Relaxed structures: AuAl2 with Zn on 4 of 14 Al sites

The cell and atoms relaxed within their starting symmetry. The learned potential PET-MAD chose the sites of any additives.

The crystal (Al10Au7Zn4), relaxed in r2SCAN:
{"group": "P-1", "cell": {"a": 7.358, "b": 7.361, "c": 7.381, "alpha": 99.72, "beta": 99.48, "gamma": 99.68}, "sites": [["Al", "2i", 0.0374, 0.8962, 0.8199], ["Al", "2i", 0.1795, 0.4622, 0.1092], ["Al", "2i", 0.321, 0.0354, 0.3968], ["Al", "2i", 0.3979, 0.8228, 0.0402], ["Al", "2i", 0.4611, 0.6054, 0.6771], ["Au", "1b", 0, 0, 0.5], ["Au", "2i", 0.1456, 0.5784, 0.7953], ["Au", "2i", 0.2862, 0.1408, 0.0765], ["Au", "2i", 0.4278, 0.714, 0.3578], ["Zn", "2i", 0.1013, 0.6716, 0.4647], ["Zn", "2i", 0.248, 0.2526, 0.7539]]}
